Relaxed structures: Ia-3 In2O3(100) on P63mc CdSe(11-20)

1 cell of In2O3(100) on 2 of CdSe(11-20), with [001] along [1-101]; the film is strained by +4.5% and −1.8% in the plane and −1.2% along its normal. The learned potential PET-MAD placed the film on the substrate, for up to three pairs of terminations. DFT then relaxed up to 6 Å on each side of the interface, with the rest of the substrate held and the rest of the film rigid, and the same atoms of each slab alone.

The interface (44 Cd, 64 In, 96 O and 44 Se atoms), relaxed in r2SCAN+rVV10:
248
Lattice="7.0487 7.4971 0 -7.0487 7.4971 0 0 0 57.6" pbc="T T F"
Se 0.739 2.359 6.91
Se -2.785 5.131 6.91
Se 4.264 5.131 6.91
Se 0.739 9.856 6.91
Cd -0.38 4.565 7.605
Cd -3.907 10.423 7.606
Cd 3.142 10.423 7.606
Cd -0.38 12.062 7.605
Cd -0.022 1.241 9.151
Se 0.823 6.218 9.245
Cd -3.549 6.252 9.151
Cd 3.5 6.252 9.151
Cd -0.022 8.738 9.151
Se -2.7 8.772 9.246
Se 4.348 8.772 9.246
Se 0.823 13.715 9.245
Se 0.837 2.482 11.359
Se -2.688 5.013 11.36
Cd -0.031 4.984 11.426
Se 4.361 5.013 11.36
Cd -3.556 10.008 11.426
Se 0.837 9.98 11.359
Cd 3.493 10.008 11.426
Cd -0.031 12.481 11.426
Cd -0.002 1.25 13.546
Cd -3.526 6.248 13.546
Se 0.87 6.248 13.546
Cd 3.523 6.248 13.546
Se -2.654 8.747 13.546
Cd -0.002 8.747 13.546
Se 4.394 8.747 13.546
Se 0.87 13.745 13.546
Se 0.87 2.499 15.71
Se -2.654 4.998 15.71
Cd -0.002 4.998 15.71
Se 4.394 4.998 15.71
Cd -3.526 9.996 15.71
Se 0.87 9.996 15.71
Cd 3.523 9.996 15.71
Cd -0.002 12.495 15.71
Cd -0.002 1.25 17.875
Cd -3.526 6.248 17.875
Se 0.87 6.248 17.875
Cd 3.523 6.248 17.875
Se -2.654 8.747 17.875
Cd -0.002 8.747 17.875
Se 4.394 8.747 17.875
Se 0.87 13.745 17.875
Se 0.87 2.499 20.039
Se -2.654 4.998 20.039
Cd -0.002 4.998 20.039
Se 4.394 4.998 20.039
Cd -3.526 9.996 20.039
Se 0.87 9.996 20.039
Cd 3.523 9.996 20.039
Cd -0.002 12.495 20.039
Cd -0.002 1.25 22.203
Cd -3.526 6.248 22.203
Se 0.87 6.248 22.203
Cd 3.523 6.248 22.203
Se -2.654 8.747 22.203
Cd -0.002 8.747 22.203
Se 4.394 8.747 22.203
Se 0.87 13.745 22.203
Cd -0.137 12.304 24.111
Se 4.294 4.922 24.323
Se -2.581 4.95 24.279
Cd -3.803 9.946 24.309
Se 1.016 9.932 24.334
Cd 0.114 4.935 24.405
Se 0.669 2.404 24.5
Cd 3.792 9.901 24.564
Se -6.301 6.776 25.772
Cd -0.162 8.353 26.096
Cd -3.732 6.339 26.179
Cd 3.326 6.454 26.264
Se -2.76 8.771 26.552
Se 0.775 6.042 26.77
Se 4.335 8.781 27.022
Cd 0.031 12.274 27.237
Cd -0.201 0.779 27.92
Se 0.749 9.927 28.098
Se -2.788 4.846 28.202
Se 4.447 4.873 28.198
Cd -3.851 10.004 28.657
O 0.508 13.738 28.828
Cd 3.204 9.89 29.395
Se 0.924 2.37 29.725
Cd 2.744 6.239 29.661
In -4.805 5.753 29.864
In -0.955 9.65 29.934
In -1.173 5.918 30.027
In -1.001 13.504 30.291
O 0.899 5.848 30.674
O 5.787 8.077 30.705
O 2.618 8.212 30.723
O -2.89 9.739 30.738
O -3.149 6.454 30.857
O -0.73 11.436 30.91
O 2.47 11.401 30.928
O -0.837 7.888 31.052
O -1.259 4.284 31.328
O 4.223 5.85 31.396
O 0.825 13.669 31.516
In 0.44 0.721 32.049
In 0.648 4.268 32.135
In 1.01 7.649 32.097
In 4.245 7.93 32.147
In -2.826 8.034 32.161
In -2.578 11.417 32.181
In -3.023 4.464 32.33
In 0.811 11.677 32.342
O 2.57 4.207 33.098
O -4.765 7.996 33.121
O 0.648 9.602 33.071
O 4.273 9.935 33.095
O 0.415 2.507 33.391
O 0.409 5.99 33.461
O -2.519 6.29 33.503
O 5.932 7.643 33.517
O 2.627 7.65 33.58
O -2.575 9.68 33.55
O -0.954 11.986 33.566
O 2.397 11.926 33.76
In 2.476 9.745 34.319
In -4.631 9.832 34.336
In 2.249 5.801 34.644
In -1.278 2.054 34.652
In -4.363 6.392 34.658
In -0.829 10.08 34.698
In -1.05 6.093 35.029
In -1.049 13.583 34.976
O -0.91 3.933 35.719
O -1.192 8.218 35.719
O 2.387 3.874 35.839
O 3.989 6.234 35.771
O -4.49 8.277 35.837
O 0.955 13.416 35.771
O 3.924 9.699 35.855
O 1.019 9.952 35.855
O -2.876 5.93 36.245
O 0.772 6.222 36.248
O 6.154 8.003 36.209
O -1.209 11.647 36.209
In -2.588 3.947 37.133
In 0.482 8.206 37.132
In 0.71 4.201 37.168
In 4.009 4.457 37.203
In -6.112 7.694 37.202
In -2.815 7.95 37.167
In 4.234 7.95 37.168
In 0.71 11.699 37.168
O 0.65 2.182 38.089
O 2.314 7.899 38.126
O -2.754 9.97 38.089
O 2.63 11.75 38.127
O -0.966 4.529 38.498
O 4.544 6.203 38.481
O -1.139 7.623 38.498
O 0.401 13.446 38.482
O 2.334 4.471 38.616
O -4.437 7.682 38.616
O 4.479 9.668 38.565
O 0.464 9.982 38.565
In -4.577 9.824 39.31
In 2.471 9.824 39.364
In -0.83 2.595 39.686
In -4.799 5.807 39.662
In 2.693 6.345 39.66
In -1.275 9.556 39.686
In -1.053 6.077 39.984
In -1.053 13.572 40.039
O 5.857 8.218 40.732
O -0.91 11.43 40.732
O 0.955 5.919 40.784
O -3.059 6.234 40.784
O 2.559 8.277 40.85
O 1.019 2.454 40.868
O -3.124 9.699 40.868
O 2.387 11.371 40.852
O -1.209 4.15 41.222
O -0.895 8.003 41.222
O 4.173 5.93 41.258
O 0.772 13.719 41.26
In 0.482 0.709 42.145
In -2.588 11.444 42.145
In 0.71 4.202 42.181
In -3.04 4.457 42.216
In 0.936 7.694 42.215
In 4.234 7.95 42.18
In -2.814 7.95 42.181
In 0.71 11.698 42.181
O 2.63 4.253 43.139
O -4.734 7.899 43.139
O 0.65 9.679 43.102
O 4.295 9.97 43.102
O 0.401 5.949 43.495
O -2.505 6.203 43.494
O 5.91 7.623 43.511
O -0.966 12.026 43.511
O 0.465 2.485 43.578
O 2.612 7.682 43.629
O -2.569 9.668 43.578
O 2.334 11.968 43.629
In 2.49 9.784 44.327
In -4.566 9.837 44.369
In -1.279 2.055 44.685
In 2.236 5.81 44.688
In -4.348 6.364 44.653
In -0.826 10.047 44.665
In -1.051 6.207 45.031
In -1.072 13.538 44.983
O -0.984 4.017 45.561
O -1.265 8.262 45.733
O 3.998 6.186 45.789
O -4.421 8.272 45.789
O 2.359 3.892 45.878
O 1.037 9.861 45.86
O 0.939 13.384 45.926
O 3.964 9.656 46
O -2.903 6.01 46.203
O 6.159 7.921 46.202
O -1.184 11.587 46.238
O 0.785 6.246 46.295
In -2.617 4.116 46.991
In 0.554 4.21 47.076
In -6.026 7.771 47.051
In 0.763 11.581 47.099
In 4.315 7.835 47.213
In -3.027 11.765 47.229
In 0.249 8.275 47.272
In -2.847 7.878 47.43
O 0.55 2.18 47.812
O 2.657 11.728 48.031
O 2.235 7.955 48.118
O -3.08 9.938 48.208
O -1.147 4.302 48.429
O 4.385 6.039 48.467
O -1.13 7.384 48.455
O -4.646 7.602 48.578
O 0.506 10.095 48.624
O 1.931 4.356 48.767
In 2.504 9.906 48.975
In 2.442 6.208 49.083
O 4.428 9.168 49.097
In -4.82 9.62 49.284
In -0.778 2.581 49.483
O 0.768 2.248 50.709

The strained slab of Ia-3 In2O3(100) alone (64 In and 96 O atoms), relaxed in r2SCAN+rVV10:
160
Lattice="7.0487 7.4971 0 -7.0487 7.4971 0 0 0 35.84" pbc="T T F"
O 0.613 13.593 6.917
In -4.848 5.766 8.09
O 1.124 8.773 8.399
In -0.818 13.705 8.361
O -3.031 6.642 8.513
In -1.056 6.038 8.634
In -0.701 9.555 8.579
O 0.97 5.81 8.983
O -0.655 11.572 9.017
O 6.038 8.278 9.061
O -2.742 9.783 9.056
O 2.542 11.568 9.221
O 4.42 6.016 9.419
O -1.211 4.224 9.615
O -0.957 7.76 9.839
O 0.901 13.762 9.778
In 1.115 7.665 10.185
In -2.532 11.551 10.278
In 4.433 7.897 10.382
In -2.911 8.072 10.36
In 0.461 0.676 10.52
In 0.695 4.344 10.492
In 0.843 11.73 10.544
In -3.003 4.323 10.61
O 2.662 4.291 11.327
O 0.683 9.661 11.322
O -4.718 8.005 11.406
O 4.309 9.854 11.365
O 2.697 7.637 11.613
O 0.488 2.537 11.683
O -2.584 6.21 11.668
O 0.441 6.011 11.785
O -2.579 9.729 11.822
O -0.947 12.029 11.761
O 5.954 7.638 11.864
O 2.399 11.883 12.059
In 2.459 9.738 12.559
In -4.532 9.883 12.612
In 2.257 5.835 12.891
In -4.355 6.355 12.919
In -0.822 10.093 12.892
In -1.259 2.078 12.957
In -1.076 6.142 13.243
In -1.058 13.544 13.255
O -0.924 3.951 13.971
O 3.975 6.252 14.023
O -1.206 8.236 13.971
O 0.941 13.434 14.023
O 2.373 3.892 14.091
O -4.504 8.296 14.089
O 3.911 9.717 14.107
O 1.005 9.97 14.107
O -2.889 5.948 14.497
O 0.758 6.24 14.499
O 6.14 8.021 14.461
O -1.223 11.665 14.461
In -2.602 3.965 15.385
In 0.696 4.22 15.42
In -2.829 7.968 15.419
In 4.22 7.968 15.42
In 0.468 8.224 15.384
In 0.696 11.717 15.42
In 3.995 4.475 15.455
In -6.126 7.712 15.454
O 0.636 2.2 16.341
O -2.768 9.989 16.34
O 2.3 7.917 16.378
O 2.616 11.768 16.378
O -0.98 4.547 16.75
O 4.53 6.221 16.733
O 0.387 13.464 16.734
O -1.153 7.641 16.75
O 4.465 9.686 16.817
O 0.451 10 16.817
O 2.32 4.489 16.867
O -4.451 7.7 16.868
In -4.591 9.842 17.562
In 2.458 9.842 17.616
In -0.844 2.614 17.938
In -4.812 5.825 17.914
In 2.679 6.363 17.912
In -1.289 9.574 17.938
In -1.067 6.095 18.235
In -1.067 13.59 18.291
O 0.941 5.937 19.035
O -3.074 6.252 19.035
O 5.843 8.236 18.984
O -0.924 11.448 18.984
O 1.005 2.473 19.119
O 2.545 8.296 19.102
O -3.138 9.717 19.12
O 2.373 11.389 19.103
O -1.223 4.168 19.474
O 4.159 5.948 19.51
O -0.909 8.021 19.473
O 0.758 13.737 19.512
In 0.468 0.727 20.397
In 0.696 4.22 20.433
In -2.828 7.968 20.432
In 4.22 7.968 20.432
In -2.602 11.462 20.397
In 0.696 11.717 20.433
In -3.054 4.475 20.468
In 0.922 7.712 20.467
O 2.616 4.271 21.391
O -4.748 7.917 21.391
O 0.636 9.697 21.354
O 4.281 9.989 21.353
O 0.387 5.967 21.747
O -2.519 6.221 21.746
O 0.451 2.503 21.829
O 5.896 7.641 21.763
O -2.583 9.686 21.83
O -0.98 12.044 21.763
O 2.598 7.7 21.881
O 2.32 11.986 21.88
In 2.476 9.803 22.579
In -4.58 9.855 22.621
In -1.293 2.073 22.937
In 2.222 5.828 22.939
In -4.362 6.382 22.904
In -0.84 10.065 22.917
In -1.086 13.556 23.235
In -1.065 6.225 23.283
O -0.998 4.035 23.813
O 3.984 6.204 24.041
O -4.435 8.29 24.041
O -1.279 8.28 23.984
O 2.345 3.91 24.13
O 1.023 9.879 24.112
O 0.925 13.402 24.177
O 3.95 9.674 24.252
O -2.917 6.028 24.455
O 0.771 6.264 24.547
O 6.145 7.939 24.453
O -1.198 11.605 24.49
In -2.631 4.135 25.243
In 0.54 4.228 25.328
In -6.04 7.79 25.303
In 0.749 11.599 25.35
In 4.008 4.286 25.481
In 4.301 7.853 25.465
In 0.235 8.293 25.523
In -2.861 7.896 25.681
O 0.536 2.199 26.064
O 2.643 11.746 26.283
O 2.221 7.973 26.37
O -3.094 9.956 26.46
O -1.161 4.321 26.681
O 4.371 6.057 26.719
O -1.144 7.402 26.706
O -4.66 7.62 26.83
O 0.492 10.113 26.875
O 1.917 4.374 27.019
In 2.489 9.925 27.226
In 2.428 6.226 27.334
O 4.414 9.186 27.349
In -4.834 9.638 27.536
In -0.792 2.599 27.734
O 0.754 2.266 28.961

The interface (44 Cd, 64 In, 96 O and 44 Se atoms), relaxed in r2SCAN+rVV10:
248
Lattice="7.0487 7.4971 0 -7.0487 7.4971 0 0 0 57.6" pbc="T T F"
Se 0.739 2.359 6.89
Se -2.785 5.131 6.89
Se 4.264 5.131 6.89
Se 0.739 9.856 6.89
Cd -0.38 4.565 7.585
Cd -3.907 10.423 7.586
Cd 3.142 10.423 7.586
Cd -0.38 12.062 7.585
Cd -0.022 1.241 9.131
Cd -3.549 6.252 9.13
Cd 3.5 6.252 9.13
Cd -0.022 8.738 9.131
Se 0.823 6.218 9.225
Se -2.7 8.772 9.226
Se 4.348 8.772 9.226
Se 0.823 13.715 9.225
Se 0.837 2.482 11.339
Se -2.688 5.013 11.34
Se 4.361 5.013 11.34
Se 0.837 9.98 11.339
Cd -0.031 4.984 11.406
Cd -3.556 10.008 11.405
Cd 3.493 10.008 11.405
Cd -0.031 12.481 11.406
Cd -0.002 1.25 13.526
Cd -3.526 6.248 13.526
Se 0.87 6.248 13.526
Cd 3.523 6.248 13.526
Se -2.654 8.747 13.526
Cd -0.002 8.747 13.526
Se 4.394 8.747 13.526
Se 0.87 13.745 13.526
Se 0.87 2.499 15.69
Se -2.654 4.998 15.69
Cd -0.002 4.998 15.69
Se 4.394 4.998 15.69
Cd -3.526 9.996 15.69
Se 0.87 9.996 15.69
Cd 3.523 9.996 15.69
Cd -0.002 12.495 15.69
Cd -0.002 1.25 17.854
Cd -3.526 6.248 17.854
Se 0.87 6.248 17.854
Cd 3.523 6.248 17.854
Se -2.654 8.747 17.854
Cd -0.002 8.747 17.854
Se 4.394 8.747 17.854
Se 0.87 13.745 17.854
Se 0.87 2.499 20.019
Se -2.654 4.998 20.019
Cd -0.002 4.998 20.019
Se 4.394 4.998 20.019
Cd -3.526 9.996 20.019
Se 0.87 9.996 20.019
Cd 3.523 9.996 20.019
Cd -0.002 12.495 20.019
Cd -0.002 1.25 22.183
Cd -3.526 6.248 22.183
Se 0.87 6.248 22.183
Cd 3.523 6.248 22.183
Se -2.654 8.747 22.183
Cd -0.002 8.747 22.183
Se 4.394 8.747 22.183
Se 0.87 13.745 22.183
Se -2.412 12.291 24.05
Cd -0.17 4.942 24.251
Se -2.769 5.026 24.326
Cd -3.568 9.942 24.31
Se 1.027 9.855 24.322
Se 0.842 2.438 24.4
Cd 0.243 12.352 24.389
Cd 3.698 9.907 24.543
Cd -0.138 0.661 26.012
Cd 3.772 5.974 26.146
Se 1.123 5.955 26.342
Cd -0.028 8.348 26.254
Se -2.577 8.921 26.485
Se 4.456 8.402 26.682
Cd -3.549 6.474 26.779
Se 0.862 13.427 26.845
Se -2.488 4.131 27.461
Se 1.538 9.564 28.09
Cd -0.213 4.859 28.332
Se -2.432 12.291 28.426
O -1.099 6.911 28.727
O -4.305 7.646 28.765
Cd -3.697 9.911 28.826
Cd -0.12 11.121 29.293
Cd 3.754 10.547 29.582
In -5.968 6.895 29.713
In 0.458 7.764 29.722
In 4.234 6.95 30.004
In -2.725 7.046 30.09
Se 0.963 3.401 30.346
O 6.317 7.44 30.564
O 2.137 6.955 30.684
O -2.919 4.913 30.829
O -2.735 9.232 30.753
O 0.738 12.542 30.756
O 0.534 9.456 31.005
O 4.088 8.93 31.058
O -1.007 7.043 31.45
O -4.588 7.159 31.414
O 4.328 5.432 31.459
In -1.04 1.438 32.081
In 2.378 5.268 32.104
In -1.313 5.104 32.219
In -4.598 5.178 32.189
In 2.217 8.737 32.194
In -1.11 9.037 32.25
In -4.344 9.148 32.158
In -0.838 12.971 32.231
O 0.846 1.417 33.134
O 2.547 10.682 33.075
O -1.151 11.032 33.128
O 0.529 5.296 33.194
O -1.317 3.191 33.355
O 2.68 3.499 33.422
O 5.695 7.272 33.447
O 2.735 7.025 33.458
O -2.932 5.536 33.571
O -2.772 8.678 33.56
O 0.828 12.963 33.624
O 0.563 8.751 33.691
In 0.694 3.353 34.324
In 0.689 10.838 34.318
In -3.045 3.612 34.667
In 0.914 6.874 34.67
In -6.578 7.37 34.653
In -2.641 10.613 34.674
In -2.838 7.111 35.004
In 4.209 7.109 34.996
O 4.066 4.968 35.718
O 4.349 9.253 35.718
O 0.598 1.815 35.836
O 0.769 4.909 35.838
O -4.847 6.954 35.77
O -0.832 7.269 35.77
O -0.768 10.733 35.854
O 2.138 10.986 35.854
O -2.683 5.185 36.208
O 6.032 6.965 36.244
O 2.384 7.257 36.247
O -2.997 9.037 36.208
In 2.675 9.241 37.131
In -1.305 12.479 37.132
In -1.077 1.488 37.166
In -4.602 5.237 37.167
In 2.446 5.236 37.167
In -0.852 5.491 37.202
In -4.829 8.729 37.201
In -1.078 8.985 37.167
O 2.507 3.217 38.088
O -1.138 3.508 38.088
O 0.842 8.934 38.125
O 0.527 12.785 38.126
O 4.122 5.564 38.497
O -4.294 6.984 38.481
O -1.387 7.238 38.48
O 4.296 8.658 38.498
O 0.545 1.219 38.615
O 0.823 5.506 38.615
O -1.323 10.703 38.564
O 2.692 11.017 38.564
In 0.685 3.362 39.309
In 0.685 10.859 39.363
In -2.617 3.094 39.685
In -6.142 6.842 39.661
In 0.464 7.38 39.659
In -3.062 11.127 39.685
In -2.839 7.109 40.038
In 4.209 7.111 39.983
O -2.982 4.968 40.731
O -2.7 9.253 40.731
O 2.202 6.954 40.783
O 6.216 7.269 40.783
O 0.598 9.312 40.849
O -0.768 3.236 40.867
O 2.138 3.489 40.867
O 0.77 12.406 40.851
O 4.365 5.185 41.221
O 4.052 9.038 41.221
O -1.017 6.965 41.257
O -4.664 7.257 41.259
In -1.304 4.982 42.145
In -4.374 9.241 42.144
In -1.078 1.488 42.179
In -4.602 5.236 42.18
In 2.447 5.237 42.18
In 2.22 8.729 42.214
In -1.077 8.985 42.179
In -0.852 12.989 42.215
O 0.842 1.437 43.138
O 0.527 5.288 43.138
O 2.506 10.714 43.101
O -1.138 11.005 43.1
O -2.926 5.564 43.51
O 2.755 6.984 43.494
O 5.662 7.238 43.493
O -2.753 8.658 43.51
O -1.323 3.206 43.577
O 2.692 3.52 43.577
O 0.545 8.717 43.628
O 0.823 13.003 43.628
In 0.684 3.362 44.341
In 0.684 10.859 44.314
In -3.045 3.592 44.701
In 0.906 6.831 44.67
In -6.587 7.391 44.669
In -2.634 10.631 44.701
In -2.84 7.111 45.031
In 4.209 7.111 45.003
O 4.073 5.028 45.666
O 4.344 9.196 45.666
O 0.533 1.798 45.751
O 0.834 4.927 45.752
O -0.79 10.793 45.908
O 2.158 10.93 45.908
O -4.853 6.991 45.985
O -0.827 7.236 45.983
O 6.042 7 46.228
O 2.374 7.224 46.228
O -2.716 5.241 46.264
O -2.963 8.985 46.263
In -4.66 5.172 47.127
In -0.734 5.297 47.134
In -4.947 8.927 47.131
In -1.017 9.052 47.126
In 2.723 9.101 47.101
In -1.354 12.62 47.102
In -1.068 1.398 47.272
In 2.437 5.327 47.269
O 2.558 3.291 47.87
O -1.193 3.437 47.87
O 0.866 9.055 48.024
O 0.503 12.674 48.027
O 4.221 5.45 48.507
O 4.195 8.776 48.508
O 0.616 1.327 48.569
O 0.752 5.403 48.569
O -1.345 10.335 48.929
O 2.714 11.386 48.928
In 0.685 10.862 48.992
In -2.495 3.061 49.525
In 0.684 3.364 49.512
In -3.187 11.163 49.523
O 2.365 3.321 50.746
O -0.996 3.399 50.748

The strained slab of Ia-3 In2O3(100) alone (64 In and 96 O atoms), relaxed in r2SCAN+rVV10:
160
Lattice="7.0487 7.4971 0 -7.0487 7.4971 0 0 0 35.84" pbc="T T F"
O -1.137 7.043 6.85
O -4.53 7.139 6.851
In -2.833 7.091 8.035
In -6.019 6.784 8.078
In 0.352 7.399 8.078
In 4.215 7.091 8.556
O 2.188 6.576 8.676
O 6.243 7.607 8.675
O -2.901 5.093 9.026
O -2.765 9.089 9.026
O 0.697 9.188 9.09
O 0.685 12.491 9.09
O 4.398 5.317 9.586
O 4.032 8.865 9.586
O -0.891 7.013 9.765
O -4.776 7.169 9.765
In -4.587 5.133 10.326
In -1.08 9.049 10.326
In -1.137 1.389 10.468
In -1.414 5.163 10.462
In 2.519 5.296 10.468
In 2.173 8.847 10.491
In -4.253 9.019 10.462
In -0.791 12.832 10.491
O 0.807 1.487 11.33
O 0.575 5.198 11.331
O 2.525 10.729 11.362
O -1.143 10.951 11.363
O -1.333 3.22 11.609
O 2.715 3.465 11.609
O 2.738 7.018 11.701
O 5.693 7.163 11.701
O -2.98 5.53 11.842
O -2.687 8.652 11.842
O 0.559 8.755 11.939
O 0.823 12.924 11.939
In 0.691 3.342 12.556
In 0.691 10.84 12.586
In -3.057 3.62 12.918
In 0.895 6.86 12.887
In -6.561 7.322 12.886
In -2.609 10.562 12.918
In -2.833 7.091 13.252
In 4.215 7.09 13.275
O 4.073 4.948 13.965
O -4.84 6.934 14.017
O -0.826 7.249 14.017
O 4.356 9.233 13.965
O 0.605 1.795 14.083
O 0.776 4.888 14.085
O -0.761 10.713 14.101
O 2.144 10.966 14.101
O -2.676 5.164 14.455
O 6.039 6.945 14.492
O 2.391 7.237 14.494
O -2.99 9.017 14.455
In -1.07 1.467 15.413
In -4.595 5.217 15.414
In 2.453 5.216 15.414
In -0.845 5.471 15.449
In -4.822 8.708 15.448
In -1.071 8.965 15.414
In 2.682 9.221 15.379
In -1.298 12.459 15.379
O 2.513 3.196 16.335
O -1.131 3.488 16.335
O 0.849 8.914 16.372
O 0.534 12.765 16.373
O 4.129 5.544 16.744
O -4.287 6.964 16.729
O -1.38 7.218 16.727
O 4.303 8.638 16.745
O -1.316 10.683 16.811
O 2.699 10.997 16.811
O 0.551 1.199 16.862
O 0.83 5.486 16.862
In 0.692 3.342 17.556
In 0.692 10.839 17.61
In -2.61 3.074 17.933
In -6.135 6.822 17.908
In 0.471 7.36 17.906
In -3.055 11.107 17.932
In 4.216 7.091 18.23
In -2.832 7.089 18.285
O -2.975 4.947 18.978
O 2.209 6.934 19.03
O 6.223 7.249 19.03
O -2.693 9.233 18.978
O -0.761 3.216 19.114
O 2.144 3.469 19.114
O 0.605 9.292 19.096
O 0.776 12.385 19.098
O 4.372 5.164 19.468
O -1.01 6.945 19.504
O -4.658 7.237 19.506
O 4.058 9.017 19.468
In -1.071 1.468 20.427
In -1.298 4.961 20.392
In -4.596 5.216 20.427
In 2.454 5.217 20.427
In -1.07 8.964 20.426
In -4.367 9.221 20.391
In 2.227 8.708 20.461
In -0.845 12.968 20.462
O 2.513 10.694 21.348
O -1.131 10.985 21.348
O 0.849 1.417 21.385
O 0.534 5.268 21.386
O 2.762 6.964 21.741
O 5.668 7.218 21.74
O -1.316 3.186 21.824
O 2.699 3.499 21.824
O -2.919 5.544 21.757
O -2.746 8.638 21.757
O 0.551 8.696 21.875
O 0.83 12.983 21.875
In 0.691 3.342 22.588
In 0.691 10.839 22.561
In -3.038 3.572 22.948
In 0.913 6.811 22.917
In -6.58 7.371 22.916
In -2.627 10.611 22.948
In -2.833 7.091 23.278
In 4.216 7.091 23.25
O 4.08 5.007 23.913
O 4.35 9.176 23.913
O 0.54 1.777 23.998
O 0.84 4.907 23.999
O -4.846 6.971 24.232
O -0.82 7.215 24.23
O -0.783 10.773 24.155
O 2.165 10.91 24.156
O -2.709 5.22 24.511
O 6.049 6.98 24.475
O 2.381 7.204 24.475
O -2.956 8.965 24.51
In 2.729 9.081 25.348
In -1.347 12.6 25.349
In -4.653 5.152 25.374
In -0.727 5.277 25.381
In -4.94 8.906 25.378
In -1.01 9.031 25.373
In -1.061 1.378 25.519
In 2.444 5.306 25.517
O 2.565 3.27 26.117
O -1.186 3.417 26.117
O 0.873 9.035 26.271
O 0.51 12.654 26.274
O 0.623 1.307 26.816
O 0.759 5.383 26.816
O 4.227 5.43 26.754
O 4.202 8.756 26.755
O -1.338 10.315 27.176
In 0.692 10.842 27.239
O 2.721 11.366 27.175
In -2.488 3.041 27.772
In 0.691 3.344 27.759
In -3.18 11.143 27.77
O 2.372 3.301 28.993
O -0.989 3.379 28.995
